Relaxed structures: GaAs0.875P0.125/GaAs0.25P0.75 on In0.4375Ga0.5625P(001)

Each layer is strained to the substrate's lattice, and an alloy is one quasirandom cell.

Bulk GaAs0.875P0.125, strained in its (001) plane (GaAs0.875P0.125), relaxed in r2SCAN+rVV10:
{"group": "C2", "cell": {"a": 11.264, "b": 11.264, "c": 11.23, "beta": 90.0}, "sites": [["As", "4c", 0.124, 0.6251, 0.6261], ["As", "4c", 0.1248, 0.874, 0.3738], ["As", "4c", 0.1249, 0.3759, 0.8761], ["As", "4c", 0.1251, 0.376, 0.374], ["As", "4c", 0.1252, 0.8741, 0.8761], ["As", "4c", 0.126, 0.1251, 0.1239], ["As", "4c", 0.126, 0.1249, 0.6261], ["Ga", "2a", 0, 0.5055, 0], ["Ga", "2a", 0, 0.9998, 0], ["Ga", "2b", 0, 0.5, 0.5], ["Ga", "2b", 0, 0.9991, 0.5], ["Ga", "4c", 0.0003, 0.2506, 0.2492], ["Ga", "4c", 0.0027, 0.7472, 0.2463], ["Ga", "4c", 0.2466, 0.5024, 0.2456], ["Ga", "4c", 0.247, 0.7473, 0.0035], ["Ga", "4c", 0.2495, 0.7504, 0.5007], ["Ga", "4c", 0.2499, 0.4999, 0.7501], ["P", "4c", 0.1239, 0.6249, 0.1238]]}

Bulk GaAs0.25P0.75, strained in its (001) plane (4 As, 16 Ga and 12 P atoms), relaxed in r2SCAN+rVV10:
32
Lattice="7.9649 0 0 0 7.9649 0 0 0 10.7134" pbc="T T T"
Ga 3.986 4.039 0.694
Ga 7.961 4.03 0.702
Ga 4.028 7.909 0.658
Ga 7.918 7.918 0.671
P 1.998 4.007 2.017
P 5.966 4.003 2.021
As 1.999 7.947 2.019
P 5.965 7.944 2.024
Ga 2.036 2.039 3.348
Ga 5.929 1.994 3.318
Ga 1.994 5.931 3.402
Ga 5.97 5.97 3.371
P 3.988 2 4.699
As 7.96 1.997 4.698
P 3.988 5.966 4.699
P 7.96 5.966 4.696
Ga 3.99 3.993 6.027
Ga 0.001 7.911 6.049
Ga 3.981 7.955 6.014
Ga 7.959 4.034 6.058
P 1.997 4.002 7.356
P 5.969 4.001 7.353
P 1.998 7.944 7.354
P 5.967 7.944 7.352
Ga 1.99 1.99 8.636
Ga 5.974 1.997 8.626
Ga 1.998 5.974 8.716
Ga 5.966 5.965 8.701
As 3.989 1.998 10.036
As 7.958 1.997 10.037
P 3.991 5.967 10.03
P 7.956 5.968 10.032

A superlattice of the two layers (27 As, 48 Ga and 21 P atoms), relaxed in r2SCAN:
96
Lattice="7.9649 0 0 0 7.9649 0 0 0 32.9156" pbc="T T T"
Ga 3.987 0.001 0.65
Ga 4.04 3.981 0.705
Ga 7.908 4.018 0.741
Ga 7.962 7.926 0.685
As 1.999 3.985 2.079
P 5.967 3.986 2.103
As 1.999 7.962 2.077
As 5.967 7.962 2.084
Ga 1.988 1.993 3.488
Ga 5.977 2.033 3.459
Ga 5.964 5.932 3.463
Ga 2 5.971 3.491
As 3.989 1.997 4.885
As 7.959 1.997 4.903
As 3.989 5.968 4.897
As 7.959 5.968 4.883
Ga 3.988 0.002 6.297
Ga 0.001 3.993 6.318
Ga 3.982 3.98 6.306
Ga 7.959 7.954 6.309
As 1.999 3.991 7.725
As 5.966 3.991 7.724
As 1.999 7.956 7.723
As 5.966 7.956 7.723
Ga 1.994 1.996 9.125
Ga 5.971 1.99 9.118
Ga 2.039 5.968 9.163
Ga 5.927 5.974 9.155
As 3.988 1.996 10.534
As 7.96 1.997 10.529
P 3.989 5.968 10.532
As 7.96 5.968 10.528
Ga 4.021 4.028 11.919
Ga 3.985 7.918 11.891
Ga 7.963 7.964 11.926
Ga 7.923 3.985 11.953
As 1.996 3.99 13.317
P 5.965 3.991 13.293
As 1.999 7.959 13.322
As 5.966 7.959 13.321
Ga 2.002 1.995 14.73
Ga 5.961 2.052 14.671
Ga 5.978 5.916 14.678
Ga 1.985 5.971 14.736
As 4.001 2.011 16.126
As 7.944 2.011 16.107
As 4.001 5.955 16.107
As 7.945 5.956 16.13
Ga 7.904 0.008 17.51
Ga 4.041 7.956 17.498
Ga 3.986 3.993 17.556
Ga 7.96 3.976 17.566
P 1.998 3.987 18.877
P 5.965 3.986 18.883
As 1.998 7.964 18.85
P 5.964 7.962 18.88
Ga 2.037 2.033 20.216
Ga 5.927 1.994 20.193
Ga 1.992 5.937 20.235
Ga 5.97 5.972 20.212
P 3.986 5.969 21.541
P 7.96 5.968 21.541
P 3.987 1.997 21.567
As 7.96 1.996 21.562
Ga 3.987 3.997 22.879
Ga 7.96 4.037 22.912
Ga 0.001 7.909 22.904
Ga 3.981 7.95 22.872
P 1.997 4.005 24.21
P 5.967 4.005 24.207
P 1.997 7.942 24.208
P 5.968 7.941 24.206
Ga 1.991 1.99 25.488
Ga 5.974 1.996 25.48
Ga 1.997 5.974 25.567
Ga 5.967 5.967 25.558
As 3.988 1.995 26.892
As 7.96 1.996 26.892
P 3.988 5.968 26.883
P 7.959 5.968 26.887
Ga 4.022 7.907 28.233
Ga 7.923 7.916 28.243
Ga 3.985 4.04 28.259
Ga 7.963 4.031 28.269
P 2 4.01 29.585
P 5.966 4.007 29.581
As 1.998 7.942 29.61
P 5.966 7.939 29.588
Ga 5.928 1.995 30.868
Ga 2.041 2.05 30.923
Ga 5.974 5.968 30.939
Ga 1.991 5.918 30.994
P 4.003 2.009 32.259
As 7.949 2.009 32.257
P 4 5.955 32.284
P 7.947 5.953 32.285
